Relaxed structures: Fe6AlGe

In Fe6AlGe, every Al atom was replaced by Zn or Sn. Each began in the structure of Fe6AlGe, and the atoms and the lattice relaxed within its symmetry.

Fe6AlGe (P4/mmm), spin-polarized, relaxed in BEEF-vdW (VASP):
{"group": "P4/mmm", "cell": {"a": 3.649, "c": 7.334}, "sites": [["Al", "1c", 0.5, 0.5, 0], ["Fe", "1a", 0, 0, 0], ["Fe", "1b", 0, 0, 0.5], ["Fe", "4i", 0, 0.5, 0.2506], ["Ge", "1d", 0.5, 0.5, 0.5]]}

Fe6AlGe (P4/mmm), spin-polarized, relaxed in LDA (VASP):
{"group": "P4/mmm", "cell": {"a": 3.545, "c": 7.122}, "sites": [["Al", "1c", 0.5, 0.5, 0], ["Fe", "1a", 0, 0, 0], ["Fe", "1b", 0, 0, 0.5], ["Fe", "4i", 0, 0.5, 0.2507], ["Ge", "1d", 0.5, 0.5, 0.5]]}

Fe6AlGe (P4/mmm), spin-polarized, relaxed in r2SCAN+rVV10 (our DFT code):
{"group": "P4/mmm", "cell": {"a": 3.634, "c": 7.286}, "sites": [["Al", "1c", 0.5, 0.5, 0], ["Fe", "1a", 0, 0, 0], ["Fe", "1b", 0, 0, 0.5], ["Fe", "4i", 0, 0.5, 0.2504], ["Ge", "1d", 0.5, 0.5, 0.5]]}

Fe6AlGe (P4/mmm), spin-polarized, relaxed in HSE06 (our DFT code):
{"group": "P4/mmm", "cell": {"a": 3.632, "c": 7.83}, "sites": [["Al", "1c", 0.5, 0.5, 0], ["Fe", "1a", 0, 0, 0], ["Fe", "1b", 0, 0, 0.5], ["Fe", "4i", 0, 0.5, 0.2495], ["Ge", "1d", 0.5, 0.5, 0.5]]}

Fe6ZnGe (P4/mmm), spin-polarized, relaxed in BEEF-vdW (VASP):
{"group": "P4/mmm", "cell": {"a": 3.665, "c": 7.305}, "sites": [["Fe", "1a", 0, 0, 0], ["Fe", "1b", 0, 0, 0.5], ["Fe", "4i", 0, 0.5, 0.2505], ["Ge", "1d", 0.5, 0.5, 0.5], ["Zn", "1c", 0.5, 0.5, 0]]}

Fe6ZnGe (P4/mmm), spin-polarized, relaxed in LDA (VASP):
{"group": "P4/mmm", "cell": {"a": 3.556, "c": 7.043}, "sites": [["Fe", "1a", 0, 0, 0], ["Fe", "1b", 0, 0, 0.5], ["Fe", "4i", 0, 0.5, 0.2489], ["Ge", "1d", 0.5, 0.5, 0.5], ["Zn", "1c", 0.5, 0.5, 0]]}

Fe6ZnGe (P4/mmm), spin-polarized, relaxed in r2SCAN+rVV10 (our DFT code):
{"group": "P4/mmm", "cell": {"a": 3.628, "c": 7.226}, "sites": [["Fe", "1a", 0, 0, 0], ["Fe", "1b", 0, 0, 0.5], ["Fe", "4i", 0, 0.5, 0.2491], ["Ge", "1d", 0.5, 0.5, 0.5], ["Zn", "1c", 0.5, 0.5, 0]]}

Fe6SnGe (P4/mmm), spin-polarized, relaxed in BEEF-vdW (VASP):
{"group": "P4/mmm", "cell": {"a": 3.764, "c": 7.413}, "sites": [["Fe", "1a", 0, 0, 0], ["Fe", "1b", 0, 0, 0.5], ["Fe", "4i", 0, 0.5, 0.2621], ["Ge", "1d", 0.5, 0.5, 0.5], ["Sn", "1c", 0.5, 0.5, 0]]}

Fe6SnGe (P4/mmm), spin-polarized, relaxed in LDA (VASP):
{"group": "P4/mmm", "cell": {"a": 3.667, "c": 7.097}, "sites": [["Fe", "1a", 0, 0, 0], ["Fe", "1b", 0, 0, 0.5], ["Fe", "4i", 0, 0.5, 0.2637], ["Ge", "1d", 0.5, 0.5, 0.5], ["Sn", "1c", 0.5, 0.5, 0]]}

Fe6SnGe (P4/mmm), spin-polarized, relaxed in r2SCAN+rVV10 (our DFT code):
{"group": "P4/mmm", "cell": {"a": 3.752, "c": 7.39}, "sites": [["Fe", "1a", 0, 0, 0], ["Fe", "1b", 0, 0, 0.5], ["Fe", "4i", 0, 0.5, 0.2613], ["Ge", "1d", 0.5, 0.5, 0.5], ["Sn", "1c", 0.5, 0.5, 0]]}

Fe6SnGe (P4/mmm), spin-polarized, relaxed in HSE06 (our DFT code):
{"group": "P4/mmm", "cell": {"a": 3.828, "c": 7.473}, "sites": [["Fe", "1a", 0, 0, 0], ["Fe", "1b", 0, 0, 0.5], ["Fe", "4i", 0, 0.5, 0.2622], ["Ge", "1d", 0.5, 0.5, 0.5], ["Sn", "1c", 0.5, 0.5, 0]]}

Fe6SnGe (P4/mmm), held on the lattice of Fe6AlGe, spin-polarized, relaxed in r2SCAN (our DFT code):
{"group": "P4/mmm", "cell": {"a": 3.647, "c": 7.31}, "sites": [["Fe", "1a", 0, 0, 0], ["Fe", "1b", 0, 0, 0.5], ["Fe", "4i", 0, 0.5, 0.2607], ["Ge", "1d", 0.5, 0.5, 0.5], ["Sn", "1c", 0.5, 0.5, 0]]}

Fe6SnGe (P4/mmm), held on the lattice of Fe6AlGe, spin-polarized, relaxed in PBEsol (our DFT code):
{"group": "P4/mmm", "cell": {"a": 3.59, "c": 7.211}, "sites": [["Fe", "1a", 0, 0, 0], ["Fe", "1b", 0, 0, 0.5], ["Fe", "4i", 0, 0.5, 0.2618], ["Ge", "1d", 0.5, 0.5, 0.5], ["Sn", "1c", 0.5, 0.5, 0]]}

Fe6SnGe (P4/mmm), held on the lattice of Fe6AlGe, spin-polarized, relaxed in BEEF-vdW (VASP):
{"group": "P4/mmm", "cell": {"a": 3.649, "c": 7.333}, "sites": [["Fe", "1a", 0, 0, 0], ["Fe", "1b", 0, 0, 0.5], ["Fe", "4i", 0, 0.5, 0.2616], ["Ge", "1d", 0.5, 0.5, 0.5], ["Sn", "1c", 0.5, 0.5, 0]]}

Fe6SnGe (P4/mmm), held on the lattice of Fe6AlGe, spin-polarized, relaxed in LDA (VASP):
{"group": "P4/mmm", "cell": {"a": 3.545, "c": 7.121}, "sites": [["Fe", "1a", 0, 0, 0], ["Fe", "1b", 0, 0, 0.5], ["Fe", "4i", 0, 0.5, 0.263], ["Ge", "1d", 0.5, 0.5, 0.5], ["Sn", "1c", 0.5, 0.5, 0]]}

Fe6SnGe (P4/mmm), held on the lattice of Fe6AlGe, spin-polarized, relaxed in r2SCAN+rVV10 (our DFT code):
{"group": "P4/mmm", "cell": {"a": 3.634, "c": 7.285}, "sites": [["Fe", "1a", 0, 0, 0], ["Fe", "1b", 0, 0, 0.5], ["Fe", "4i", 0, 0.5, 0.2606], ["Ge", "1d", 0.5, 0.5, 0.5], ["Sn", "1c", 0.5, 0.5, 0]]}

Fe6SnGe (P4/mmm), held on the lattice of Fe6AlGe, spin-polarized, relaxed in HSE06 (our DFT code):
{"group": "P4/mmm", "cell": {"a": 3.633, "c": 7.829}, "sites": [["Fe", "1a", 0, 0, 0], ["Fe", "1b", 0, 0, 0.5], ["Fe", "4i", 0, 0.5, 0.2584], ["Ge", "1d", 0.5, 0.5, 0.5], ["Sn", "1c", 0.5, 0.5, 0]]}
